Relaxed surfaces of Y5Ni6 (Cmmm)

Miller indices refer to the conventional cell with roughly a = 4.0 Å, b = 27.8 Å, c = 3.9 Å. A slab's termination, or an adsorbate's site, needn't be the most stable one. Unless it was free, the lattice is the bulk crystal's, which may come from another functional.

A (010) slab (6 Ni and 5 Y atoms), relaxed in RPBE with the first 5 atoms held:
11
Lattice="3.8949 0 0 0 4.0581 0 0 0 27.0154" pbc="T T F"
Y 1.947 0 6.433
Ni 0 2.029 7.2
Ni 0 0 8.598
Y 1.947 2.029 9.376
Y 0 0 11.706
Ni 1.947 2.029 12.438
Ni 1.947 0 13.748
Y 0 2.029 14.912
Ni 1.947 0 16.078
Ni 1.947 2.029 17.304
Y 0 0 18.085

A (010) slab with H added as an adsorbate (1 H, 24 Ni and 20 Y atoms), relaxed in RPBE with the first 20 atoms held:
45
Lattice="0 8.1162 0 -7.7898 -4.0581 0 0 0 27.0154" pbc="T T F"
Y -5.842 0 6.433
Y -1.947 0 6.433
Y -5.842 4.058 6.433
Y -1.947 4.058 6.433
Ni -3.895 -2.029 7.2
Ni -3.895 2.029 7.2
Ni 0 2.029 7.2
Ni 0 6.087 7.2
Ni -3.895 0 8.598
Ni 0 0 8.598
Ni -3.895 4.058 8.598
Ni 0 4.058 8.598
Y -5.842 -2.029 9.376
Y -5.842 2.029 9.376
Y -1.947 2.029 9.376
Y -1.947 6.087 9.376
Y -3.895 0 11.706
Y 0 0 11.706
Y -3.895 4.058 11.706
Y 0 4.058 11.706
Ni -5.838 -2.027 12.443
Ni -5.847 2.031 12.443
Ni -1.947 2.032 12.42
Ni -1.947 6.08 12.43
Ni -5.843 0.004 13.749
Ni -1.947 0.011 13.722
Ni -1.947 4.043 13.746
Ni -5.842 4.062 13.749
Y -3.89 2.034 14.905
Y -0.005 2.034 14.905
Y -3.879 6.093 14.919
Y -0.016 6.093 14.919
Ni -5.83 0.007 16.082
Ni -1.947 -0.018 16.052
Ni -5.855 4.065 16.082
Ni -1.947 4.165 16.092
Ni -1.947 2.062 17.226
Ni -5.826 -2.022 17.278
Ni -5.858 2.036 17.278
Ni -1.947 6.084 17.583
Y -3.836 -0.002 18.078
Y -0.059 -0.002 18.078
Y -3.892 4.052 18.068
Y -0.003 4.052 18.068
H -1.947 6.785 19.03

A (010) slab with H added as an adsorbate (1 H, 24 Ni and 20 Y atoms), relaxed in RPBE with the first 20 atoms held:
45
Lattice="0 8.1162 0 -7.7898 -4.0581 0 0 0 27.0154" pbc="T T F"
Y -5.842 0 6.433
Y -1.947 0 6.433
Y -5.842 4.058 6.433
Y -1.947 4.058 6.433
Ni -3.895 -2.029 7.2
Ni -3.895 2.029 7.2
Ni 0 2.029 7.2
Ni 0 6.087 7.2
Ni -3.895 0 8.598
Ni 0 0 8.598
Ni -3.895 4.058 8.598
Ni 0 4.058 8.598
Y -5.842 -2.029 9.376
Y -5.842 2.029 9.376
Y -1.947 2.029 9.376
Y -1.947 6.087 9.376
Y -3.895 0 11.706
Y 0 0 11.706
Y -3.895 4.058 11.706
Y 0 4.058 11.706
Ni -5.843 -2.029 12.431
Ni -5.84 2.029 12.422
Ni -1.944 2.029 12.445
Ni -1.95 6.087 12.438
Ni -5.842 0.013 13.737
Ni -1.947 0.002 13.746
Ni -5.842 4.045 13.737
Ni -1.947 4.056 13.746
Y -7.77 -2.029 14.928
Y -3.905 -2.029 14.903
Y -7.783 2.029 14.903
Y -3.906 2.029 14.914
Ni -5.85 -0.052 16.079
Ni -1.952 0.011 16.076
Ni -1.952 4.047 16.076
Ni -5.85 4.11 16.079
Ni -1.93 6.087 17.243
Ni -5.855 2.029 17.254
Ni -1.935 2.029 17.289
Ni -5.831 -2.029 17.571
Y -7.784 0.003 18.062
Y -3.932 -0.034 18.078
Y -7.784 4.055 18.062
Y -3.932 4.092 18.078
H -5.16 -2.029 19.032

A (010) slab with H added as an adsorbate (1 H, 24 Ni and 20 Y atoms), relaxed in RPBE with the first 24 atoms held:
45
Lattice="0 8.1162 0 -7.7898 -4.0581 0 0 0 27.0154" pbc="T T F"
Y -3.895 0 6.431
Y 0 0 6.431
Y -3.895 4.058 6.431
Y 0 4.058 6.431
Ni -5.842 -2.029 7.212
Ni -5.842 2.029 7.212
Ni -1.947 2.029 7.212
Ni -1.947 6.087 7.212
Ni -5.842 0 8.437
Ni -1.947 0 8.437
Ni -5.842 4.058 8.437
Ni -1.947 4.058 8.437
Y -3.895 -2.029 9.603
Y -3.895 2.029 9.603
Y 0 2.029 9.603
Y 0 6.087 9.603
Ni -5.842 0 10.767
Ni -1.947 0 10.767
Ni -5.842 4.058 10.767
Ni -1.947 4.058 10.767
Ni -5.842 -2.029 12.077
Ni -5.842 2.029 12.077
Ni -1.947 2.029 12.077
Ni -1.947 6.087 12.077
Y -3.895 0.002 12.805
Y 0 0.003 12.817
Y -3.895 4.056 12.804
Y 0 4.061 12.817
Y -5.841 2.035 15.143
Y -1.949 2.035 15.143
Y -5.812 -2.023 15.151
Y -1.978 6.093 15.151
Ni -7.783 0.011 15.928
Ni -3.895 0.001 15.874
Ni -0.007 0.011 15.928
Ni -3.895 4.134 15.981
Ni -7.776 -2.018 17.303
Ni -3.895 2.056 17.289
Ni -0.014 6.098 17.303
Ni -3.895 6.073 17.559
Y -5.786 -0.006 18.087
Y -2.004 -0.006 18.087
Y -5.857 4.052 18.087
Y -1.933 4.052 18.087
H -3.895 -1.273 18.985

A (010) slab with CO added as an adsorbate (1 C, 24 Ni, 1 O and 20 Y atoms), relaxed in RPBE with the first 24 atoms held:
46
Lattice="0 8.1162 0 -7.7898 -4.0581 0 0 0 27.0154" pbc="T T F"
Y -3.895 0 6.431
Y 0 0 6.431
Y -3.895 4.058 6.431
Y 0 4.058 6.431
Ni -5.842 -2.029 7.212
Ni -5.842 2.029 7.212
Ni -1.947 2.029 7.212
Ni -1.947 6.087 7.212
Ni -5.842 0 8.437
Ni -1.947 0 8.437
Ni -5.842 4.058 8.437
Ni -1.947 4.058 8.437
Y -3.895 -2.029 9.603
Y -3.895 2.029 9.603
Y 0 2.029 9.603
Y 0 6.087 9.603
Ni -5.842 0 10.767
Ni -1.947 0 10.767
Ni -5.842 4.058 10.767
Ni -1.947 4.058 10.767
Ni -5.842 -2.029 12.077
Ni -5.842 2.029 12.077
Ni -1.947 2.029 12.077
Ni -1.947 6.087 12.077
Y -7.787 0 12.805
Y -3.899 0.018 12.822
Y -3.896 4.045 12.815
Y -7.786 4.055 12.801
Y -5.914 -2.026 15.118
Y -1.873 6.089 15.115
Y -5.889 2.034 15.207
Y -1.913 2.002 15.181
Ni -3.902 0.031 15.804
Ni -3.877 3.982 15.758
Ni -7.787 -0.009 16.019
Ni -0.015 -0.002 16.064
Ni -3.876 6.018 17
Ni -3.903 2.037 17.258
Ni -0.076 2.024 17.365
Ni -0.023 6.074 17.378
Y -2.073 4.111 18.139
Y -5.712 -0.116 18.245
Y -2.171 -0.122 18.24
Y -5.696 4.212 18.207
C -4.098 -2.076 18.862
O -3.921 -0.885 19.552

A (010) slab with CO added as an adsorbate (1 C, 24 Ni, 1 O and 20 Y atoms), relaxed in RPBE with the first 20 atoms held:
46
Lattice="0 8.1162 0 -7.7898 -4.0581 0 0 0 27.0154" pbc="T T F"
Y -5.842 0 6.433
Y -1.947 0 6.433
Y -5.842 4.058 6.433
Y -1.947 4.058 6.433
Ni -3.895 -2.029 7.2
Ni -3.895 2.029 7.2
Ni 0 2.029 7.2
Ni 0 6.087 7.2
Ni -3.895 0 8.598
Ni 0 0 8.598
Ni -3.895 4.058 8.598
Ni 0 4.058 8.598
Y -5.842 -2.029 9.376
Y -5.842 2.029 9.376
Y -1.947 2.029 9.376
Y -1.947 6.087 9.376
Y -3.895 0 11.706
Y 0 0 11.706
Y -3.895 4.058 11.706
Y 0 4.058 11.706
Ni -5.842 -2.021 12.398
Ni -5.842 2.025 12.425
Ni -1.95 2.029 12.463
Ni -1.945 6.087 12.463
Ni -5.842 0.001 13.699
Ni -5.842 4.06 13.677
Ni -1.943 -0.001 13.789
Ni -1.952 4.057 13.789
Y -3.87 2.015 14.946
Y -0.027 2.029 14.892
Y -3.868 6.087 14.892
Y -0.025 6.073 14.946
Ni -5.842 3.941 15.95
Ni -5.842 0.056 15.999
Ni -1.964 -0.006 16.145
Ni -1.931 4.052 16.145
Ni -5.842 -2.106 17.043
Ni -5.842 2.028 17.305
Ni -1.954 2.019 17.318
Ni -1.941 6.077 17.318
Y -7.674 -3.98 18.135
Y -4.011 4.136 18.135
Y -7.629 -0.1 18.214
Y -4.056 -0.1 18.214
C -5.842 -2.053 18.883
O -5.842 -0.898 19.592

A (010) slab with CO added as an adsorbate (1 C, 24 Ni, 1 O and 20 Y atoms), relaxed in RPBE with the first 24 atoms held:
46
Lattice="0 8.1162 0 -7.7898 -4.0581 0 0 0 27.0154" pbc="T T F"
Y -3.895 0 6.431
Y 0 0 6.431
Y -3.895 4.058 6.431
Y 0 4.058 6.431
Ni -5.842 -2.029 7.212
Ni -5.842 2.029 7.212
Ni -1.947 2.029 7.212
Ni -1.947 6.087 7.212
Ni -5.842 0 8.437
Ni -1.947 0 8.437
Ni -5.842 4.058 8.437
Ni -1.947 4.058 8.437
Y -3.895 -2.029 9.603
Y -3.895 2.029 9.603
Y 0 2.029 9.603
Y 0 6.087 9.603
Ni -5.842 0 10.767
Ni -1.947 0 10.767
Ni -5.842 4.058 10.767
Ni -1.947 4.058 10.767
Ni -5.842 -2.029 12.077
Ni -5.842 2.029 12.077
Ni -1.947 2.029 12.077
Ni -1.947 6.087 12.077
Y -3.895 0 12.817
Y -3.895 4.058 12.817
Y 0 4.063 12.805
Y 0 8.112 12.805
Y -5.844 2.03 15.136
Y -1.945 6.088 15.136
Y -5.894 -2.028 15.159
Y -1.896 2.03 15.159
Ni -3.895 0.001 15.903
Ni -3.895 4.059 15.903
Ni 0 0.041 15.965
Ni 0 4.02 15.963
Ni -3.906 -2.028 17.274
Ni -3.883 2.03 17.274
Ni 0 6.088 17.315
Ni 0 2.03 17.672
Y -5.828 0.026 18.074
Y -1.962 -0.023 18.075
Y -5.828 4.035 18.075
Y -1.961 4.084 18.074
C 0 2.04 19.422
O 0 2.053 20.623

A (010) slab with H added as an adsorbate (1 H, 12 Ni and 10 Y atoms), relaxed in RPBE with the first 14 atoms held:
23
Lattice="3.8949 4.0581 0 -3.8949 4.0581 0 0 0 27.0154" pbc="T T F"
Y -1.947 4.058 6.441
Y 1.947 4.058 6.441
Ni 0 2.029 7.209
Ni 0 6.087 7.209
Ni 0 0 8.609
Ni 0 4.058 8.609
Y -1.947 2.029 9.383
Y 1.947 2.029 9.383
Y 0 0 11.706
Y 0 4.058 11.706
Ni -1.947 2.029 12.438
Ni 1.947 2.029 12.438
Ni -1.947 4.058 13.748
Ni 1.947 4.058 13.748
Y -0.002 2.041 14.915
Y 0.002 6.099 14.915
Ni -1.947 4.048 16.064
Ni 1.947 4.182 16.097
Ni 1.947 2.079 17.202
Ni 1.947 6.083 17.594
Y -3.843 4.056 18.077
Y -0.052 4.056 18.077
H -1.947 2.745 19.037

A (010) slab with H added as an adsorbate (1 H, 12 Ni and 10 Y atoms), relaxed in RPBE with the first 14 atoms held:
23
Lattice="3.8949 4.0581 0 -3.8949 4.0581 0 0 0 27.0154" pbc="T T F"
Y -1.947 4.058 6.441
Y 1.947 4.058 6.441
Ni 0 2.029 7.209
Ni 0 6.087 7.209
Ni 0 0 8.609
Ni 0 4.058 8.609
Y -1.947 2.029 9.383
Y 1.947 2.029 9.383
Y 0 0 11.706
Y 0 4.058 11.706
Ni -1.947 2.029 12.438
Ni 1.947 2.029 12.438
Ni -1.947 4.058 13.748
Ni 1.947 4.058 13.748
Y -0.003 2.029 14.928
Y 0.002 6.087 14.899
Ni -1.933 3.999 16.083
Ni 1.962 4.117 16.083
Ni 1.933 2.029 17.209
Ni -1.936 2.029 17.565
Y 0.04 4.122 18.076
Y 0.04 8.053 18.076
H 1.245 6.087 19.013

A (010) slab with H added as an adsorbate (1 H, 12 Ni and 10 Y atoms), relaxed in RPBE with the first 14 atoms held:
23
Lattice="3.8949 4.0581 0 -3.8949 4.0581 0 0 0 27.0154" pbc="T T F"
Y 0 0 6.432
Y 0 4.058 6.432
Ni -1.947 2.029 7.213
Ni 1.947 2.029 7.213
Ni -1.947 4.058 8.44
Ni 1.947 4.058 8.44
Y 0 2.029 9.604
Y 0 6.087 9.604
Ni -1.947 4.058 10.767
Ni 1.947 4.058 10.767
Ni -1.947 2.029 12.077
Ni 1.947 2.029 12.077
Y 0 0 12.809
Y 0 4.058 12.809
Y -1.917 2.041 15.153
Y 1.915 2.042 15.153
Ni -0.001 4.077 15.885
Ni -0.002 0.093 16.006
Ni -0.002 6.128 17.261
Ni -0.002 2.034 17.559
Y -1.888 4.056 18.098
Y 1.884 4.056 18.099
H -0.003 2.803 18.995

A (010) slab with OH added as an adsorbate (1 H, 12 Ni, 1 O and 10 Y atoms), relaxed in RPBE with the first 14 atoms held:
24
Lattice="3.8949 4.0581 0 -3.8949 4.0581 0 0 0 27.0154" pbc="T T F"
Y 0 0 6.432
Y 0 4.058 6.432
Ni -1.947 2.029 7.213
Ni 1.947 2.029 7.213
Ni -1.947 4.058 8.44
Ni 1.947 4.058 8.44
Y 0 2.029 9.604
Y 0 6.087 9.604
Ni -1.947 4.058 10.767
Ni 1.947 4.058 10.767
Ni -1.947 2.029 12.077
Ni 1.947 2.029 12.077
Y 0 0 12.809
Y 0 4.058 12.809
Y -1.945 6.084 15.16
Y 1.945 6.084 15.16
Ni 0 0.001 15.923
Ni 0 4.054 15.861
Ni 0 2.119 17.223
Ni 0 5.998 17.23
Y -2.146 4.052 18.21
Y 2.146 4.052 18.21
O 0 0.092 19.74
H 0 0.892 20.295

A (010) slab with OH added as an adsorbate (1 H, 12 Ni, 1 O and 10 Y atoms), relaxed in RPBE with the first 14 atoms held:
24
Lattice="3.8949 4.0581 0 -3.8949 4.0581 0 0 0 27.0154" pbc="T T F"
Y -1.947 4.058 6.441
Y 1.947 4.058 6.441
Ni 0 2.029 7.209
Ni 0 6.087 7.209
Ni 0 0 8.609
Ni 0 4.058 8.609
Y -1.947 2.029 9.383
Y 1.947 2.029 9.383
Y 0 0 11.706
Y 0 4.058 11.706
Ni -1.947 2.029 12.438
Ni 1.947 2.029 12.438
Ni -1.947 4.058 13.748
Ni 1.947 4.058 13.748
Y 0.005 2.029 14.908
Y -0.001 6.087 14.9
Ni -1.94 4.059 16.08
Ni 1.955 4.057 16.08
Ni -1.698 6.087 17.206
Ni 1.765 6.087 17.206
Y 0.023 0.254 18.157
Y 0.023 3.804 18.157
O 0.145 2.029 19.65
H 0.992 2.029 20.133

A (010) slab with OH added as an adsorbate (1 H, 12 Ni, 1 O and 10 Y atoms), relaxed in RPBE with the first 14 atoms held:
24
Lattice="3.8949 4.0581 0 -3.8949 4.0581 0 0 0 27.0154" pbc="T T F"
Y 0 0 6.432
Y 0 4.058 6.432
Ni -1.947 2.029 7.213
Ni 1.947 2.029 7.213
Ni -1.947 4.058 8.44
Ni 1.947 4.058 8.44
Y 0 2.029 9.604
Y 0 6.087 9.604
Ni -1.947 4.058 10.767
Ni 1.947 4.058 10.767
Ni -1.947 2.029 12.077
Ni 1.947 2.029 12.077
Y 0 0 12.809
Y 0 4.058 12.809
Y 1.945 2.037 15.148
Y 1.945 6.079 15.148
Ni -3.861 4.058 15.901
Ni -0.039 4.058 15.904
Ni -0.004 2.026 17.231
Ni -0.005 6.09 17.231
Y -1.949 4.058 18.092
Y 1.936 4.058 18.315
O 1.883 4.058 20.362
H 1.847 4.054 21.323
